Relaxed crystal structures

Zr2TaPbC2 (P63/mmc), relaxed in r2SCAN:
{"group": "P6_3/mmc", "cell": {"a": 3.327, "c": 19.855}, "sites": [["Ta", "2a", 0, 0, 0], ["Pb", "2b", 0, 0, 0.25], ["Zr", "4f", "1/3", "2/3", 0.1234], ["C", "4f", "1/3", "2/3", 0.5632]]}

Th3Zr3CN5 (Cm), relaxed in r2SCAN:
{"group": "Cm", "cell": {"a": 5.916, "b": 10.253, "c": 6.117, "beta": 108.86}, "sites": [["Zr", "2a", 0, 0, 0], ["Zr", "4b", 0.0051, 0.3349, 0.0003], ["Th", "2a", 0.4991, 0, 0.4979], ["Th", "4b", 0.0046, 0.168, 0.4993], ["C", "2a", 0.743, 0, 0.2203], ["N", "4b", 0.2412, 0.1675, 0.2127], ["N", "2a", 0.2619, 0, 0.7831], ["N", "4b", 0.7649, 0.1644, 0.782]]}

Zr3Nb3CN5 (P4mm), relaxed in r2SCAN:
{"group": "P4mm", "cell": {"a": 3.188, "c": 13.591}, "sites": [["Zr", "1a", 0, 0, 0], ["N", "1b", 0.5, 0.5, 0.0077], ["Zr", "1b", 0.5, 0.5, 0.1722], ["N", "1a", 0, 0, 0.1756], ["Zr", "1a", 0, 0, 0.3501], ["N", "1b", 0.5, 0.5, 0.3421], ["Nb", "1b", 0.5, 0.5, 0.5154], ["C", "1a", 0, 0, 0.5131], ["Nb", "1a", 0, 0, 0.6706], ["N", "1b", 0.5, 0.5, 0.6788], ["Nb", "1b", 0.5, 0.5, 0.8435], ["N", "1a", 0, 0, 0.835]]}

Zr2NbCN2 (I4/mmm), relaxed in r2SCAN:
{"group": "I4/mmm", "cell": {"a": 3.208, "c": 13.816}, "sites": [["Nb", "2a", 0, 0, 0], ["C", "2b", 0, 0, 0.5], ["N", "4e", 0, 0, 0.168], ["Zr", "4e", 0, 0, 0.3386]]}

Zr2MoCN2 (I4/mmm), relaxed in r2SCAN:
{"group": "I4/mmm", "cell": {"a": 3.174, "c": 13.821}, "sites": [["Mo", "2a", 0, 0, 0], ["C", "2b", 0, 0, 0.5], ["N", "4e", 0, 0, 0.1687], ["Zr", "4e", 0, 0, 0.3412]]}

CeZr2C2N (P4/nmm), relaxed in r2SCAN:
{"group": "P4/nmm", "origin": 2, "cell": {"a": 3.402, "c": 14.619}, "sites": [["Ce", "2c", 0.25, 0.25, 0.0913], ["C", "2c", 0.25, 0.25, 0.2588], ["Zr", "2c", 0.25, 0.25, 0.4211], ["C", "2c", 0.25, 0.25, 0.5808], ["Zr", "2c", 0.25, 0.25, 0.7367], ["N", "2c", 0.25, 0.25, 0.9036]]}

CeZr2C2N (P4/nmm), relaxed in PBEsol:
{"group": "P4/nmm", "origin": 2, "cell": {"a": 3.37, "c": 14.469}, "sites": [["Ce", "2c", 0.25, 0.25, 0.0901], ["C", "2c", 0.25, 0.25, 0.2582], ["Zr", "2c", 0.25, 0.25, 0.4208], ["C", "2c", 0.25, 0.25, 0.5808], ["Zr", "2c", 0.25, 0.25, 0.738], ["N", "2c", 0.25, 0.25, 0.9032]]}

CeZr5C4N2 (P21/m), relaxed in PBEsol:
{"group": "P2_1/m", "cell": {"a": 6.667, "b": 3.306, "c": 14.17, "beta": 90.49}, "sites": [["Ce", "2e", 0.1222, 0.25, 0.0833], ["Zr", "2e", 0.6184, 0.25, 0.0897], ["C", "2e", 0.1209, 0.25, 0.2523], ["C", "2e", 0.6195, 0.25, 0.251], ["Zr", "2e", 0.1236, 0.25, 0.4189], ["Zr", "2e", 0.6234, 0.25, 0.4183], ["C", "2e", 0.1265, 0.25, 0.5827], ["C", "2e", 0.6264, 0.25, 0.5833], ["Zr", "2e", 0.1322, 0.25, 0.7445], ["Zr", "2e", 0.6277, 0.25, 0.744], ["N", "2e", 0.1508, 0.25, 0.9084], ["N", "2e", 0.6138, 0.25, 0.9178]]}

Ce3Zr9C8N4 (Pmm2), relaxed in r2SCAN:
{"group": "Pmm2", "cell": {"a": 6.764, "b": 3.368, "c": 14.485}, "sites": [["Ce", "1a", 0, 0, 0.087], ["Zr", "1c", 0.5, 0, 0.0947], ["C", "1a", 0, 0, 0.2526], ["C", "1c", 0.5, 0, 0.2517], ["Zr", "1a", 0, 0, 0.4165], ["Zr", "1c", 0.5, 0, 0.4162], ["C", "1a", 0, 0, 0.5785], ["C", "1c", 0.5, 0, 0.5788], ["Zr", "1a", 0, 0, 0.7373], ["Zr", "1c", 0.5, 0, 0.7324], ["N", "1a", 0, 0, 0.9012], ["N", "1c", 0.5, 0, 0.9268], ["Ce", "2f", 0.2516, 0.5, 0.9131], ["C", "2f", 0.2521, 0.5, 0.7414], ["Zr", "2f", 0.2487, 0.5, 0.5759], ["C", "2f", 0.2501, 0.5, 0.4151], ["Zr", "2f", 0.2518, 0.5, 0.2566], ["N", "2f", 0.2698, 0.5, 0.092]]}

ThZr5C4N2 (P21/m), relaxed in r2SCAN:
{"group": "P2_1/m", "cell": {"a": 6.758, "b": 3.35, "c": 14.509, "beta": 90.08}, "sites": [["Th", "2e", 0.1292, 0.25, 0.0858], ["Zr", "2e", 0.6243, 0.25, 0.1001], ["C", "2e", 0.1253, 0.25, 0.2566], ["C", "2e", 0.6233, 0.25, 0.2543], ["Zr", "2e", 0.1243, 0.25, 0.4206], ["Zr", "2e", 0.6251, 0.25, 0.4202], ["C", "2e", 0.1259, 0.25, 0.5816], ["C", "2e", 0.6246, 0.25, 0.5818], ["Zr", "2e", 0.1269, 0.25, 0.7391], ["Zr", "2e", 0.6251, 0.25, 0.7374], ["N", "2e", 0.1496, 0.25, 0.9048], ["N", "2e", 0.6035, 0.25, 0.9111]]}

CeZr2CN2 (C2/m), relaxed in r2SCAN:
{"group": "C2/m", "cell": {"a": 14.84, "b": 3.341, "c": 6.787, "beta": 103.88}, "sites": [["Zr", "2a", 0, 0, 0], ["Zr", "2c", 0, 0, 0.5], ["C", "4i", 0.4971, 0, 0.2469], ["Ce", "4i", 0.6675, 0, 0.3335], ["Zr", "4i", 0.6618, 0, 0.8347], ["N", "4i", 0.1665, 0, 0.0684], ["N", "4i", 0.1599, 0, 0.6036]]}

ThZr5C5N (P21/m), relaxed in r2SCAN:
{"group": "P2_1/m", "cell": {"a": 6.813, "b": 3.382, "c": 14.469, "beta": 90.39}, "sites": [["Th", "2e", 0.1237, 0.25, 0.087], ["Zr", "2e", 0.6181, 0.25, 0.0937], ["C", "2e", 0.1207, 0.25, 0.2579], ["C", "2e", 0.6215, 0.25, 0.2546], ["Zr", "2e", 0.1239, 0.25, 0.4202], ["Zr", "2e", 0.624, 0.25, 0.42], ["C", "2e", 0.1269, 0.25, 0.5816], ["C", "2e", 0.6255, 0.25, 0.5816], ["Zr", "2e", 0.132, 0.25, 0.7394], ["Zr", "2e", 0.6257, 0.25, 0.7397], ["N", "2e", 0.1512, 0.25, 0.9063], ["C", "2e", 0.6121, 0.25, 0.9148]]}

ThZr5C2N4 (P21/m), relaxed in r2SCAN:
{"group": "P2_1/m", "cell": {"a": 6.728, "b": 3.332, "c": 14.203, "beta": 90.31}, "sites": [["Th", "2e", 0.1258, 0.25, 0.0865], ["Zr", "2e", 0.6225, 0.25, 0.0921], ["N", "2e", 0.1201, 0.25, 0.2605], ["C", "2e", 0.623, 0.25, 0.2552], ["Zr", "2e", 0.1291, 0.25, 0.4189], ["Zr", "2e", 0.6206, 0.25, 0.4186], ["N", "2e", 0.1214, 0.25, 0.5805], ["C", "2e", 0.6297, 0.25, 0.5817], ["Zr", "2e", 0.1364, 0.25, 0.7421], ["Zr", "2e", 0.6197, 0.25, 0.742], ["N", "2e", 0.1488, 0.25, 0.9044], ["N", "2e", 0.6065, 0.25, 0.9144]]}

ThZr5C3N3 (P21/m), relaxed in r2SCAN:
{"group": "P2_1/m", "cell": {"a": 6.735, "b": 3.337, "c": 14.381, "beta": 90.27}, "sites": [["Th", "2e", 0.1264, 0.25, 0.0855], ["Zr", "2e", 0.6223, 0.25, 0.0968], ["C", "2e", 0.1212, 0.25, 0.2595], ["C", "2e", 0.6231, 0.25, 0.2562], ["Zr", "2e", 0.1279, 0.25, 0.4198], ["Zr", "2e", 0.6213, 0.25, 0.4193], ["N", "2e", 0.1239, 0.25, 0.5805], ["C", "2e", 0.6274, 0.25, 0.5806], ["Zr", "2e", 0.1296, 0.25, 0.7398], ["Zr", "2e", 0.6256, 0.25, 0.7397], ["N", "2e", 0.1505, 0.25, 0.9031], ["N", "2e", 0.6053, 0.25, 0.913]]}

NpZr2C2N (P4/nmm), relaxed in PBEsol:
{"group": "P4/nmm", "origin": 2, "cell": {"a": 3.33, "c": 14.139}, "sites": [["Np", "2c", 0.25, 0.25, 0.0844], ["C", "2c", 0.25, 0.25, 0.2485], ["Zr", "2c", 0.25, 0.25, 0.4189], ["C", "2c", 0.25, 0.25, 0.5826], ["Zr", "2c", 0.25, 0.25, 0.7436], ["N", "2c", 0.25, 0.25, 0.9088]]}

CeZr3C2N2 (P21/m), relaxed in PBEsol:
{"group": "P2_1/m", "cell": {"a": 6.7, "b": 3.309, "c": 9.492, "beta": 90.65}, "sites": [["Ce", "2e", 0.1246, 0.25, 0.1241], ["Zr", "2e", 0.6195, 0.25, 0.1349], ["C", "2e", 0.1236, 0.25, 0.3775], ["C", "2e", 0.6221, 0.25, 0.3756], ["Zr", "2e", 0.129, 0.25, 0.6211], ["Zr", "2e", 0.6256, 0.25, 0.6192], ["N", "2e", 0.1496, 0.25, 0.8644], ["N", "2e", 0.6123, 0.25, 0.8767]]}

CeZr2CN2 (C2/m), relaxed in PBEsol:
{"group": "C2/m", "cell": {"a": 14.716, "b": 3.311, "c": 6.732, "beta": 104.01}, "sites": [["Zr", "2a", 0, 0, 0], ["Zr", "2c", 0, 0, 0.5], ["C", "4i", 0.4973, 0, 0.2472], ["Ce", "4i", 0.6677, 0, 0.3342], ["Zr", "4i", 0.6627, 0, 0.8358], ["N", "4i", 0.1667, 0, 0.07], ["N", "4i", 0.16, 0, 0.6033]]}

CeZr3C2N2 (P21/m), relaxed in r2SCAN:
{"group": "P2_1/m", "cell": {"a": 6.757, "b": 3.339, "c": 9.577, "beta": 90.56}, "sites": [["Ce", "2e", 0.1255, 0.25, 0.1248], ["Zr", "2e", 0.6201, 0.25, 0.1364], ["C", "2e", 0.1243, 0.25, 0.3778], ["C", "2e", 0.6223, 0.25, 0.3752], ["Zr", "2e", 0.1283, 0.25, 0.6206], ["Zr", "2e", 0.6256, 0.25, 0.6182], ["N", "2e", 0.1499, 0.25, 0.8647], ["N", "2e", 0.6106, 0.25, 0.8763]]}

CeZr3C2N2 (R-3m), relaxed in r2SCAN:
{"group": "R-3m", "cell": {"a": 3.343, "c": 33.408}, "sites": [["Ce", "3a", 0, 0, 0], ["Zr", "3b", 0, 0, 0.5], ["Zr", "6c", 0, 0, 0.2468], ["C", "6c", 0, 0, 0.1256], ["N", "6c", 0, 0, 0.3806]]}

CeZr3C2N2 (P63mc), relaxed in r2SCAN:
{"group": "P6_3mc", "cell": {"a": 3.347, "c": 22.222}, "sites": [["Ce", "2b", "1/3", "2/3", 0], ["N", "2a", 0, 0, 0.0653], ["Zr", "2b", "1/3", "2/3", 0.6276], ["C", "2a", 0, 0, 0.1885], ["Zr", "2b", "1/3", "2/3", 0.2475], ["C", "2b", "1/3", "2/3", 0.8113], ["Zr", "2a", 0, 0, 0.368], ["N", "2b", "1/3", "2/3", 0.4285]]}
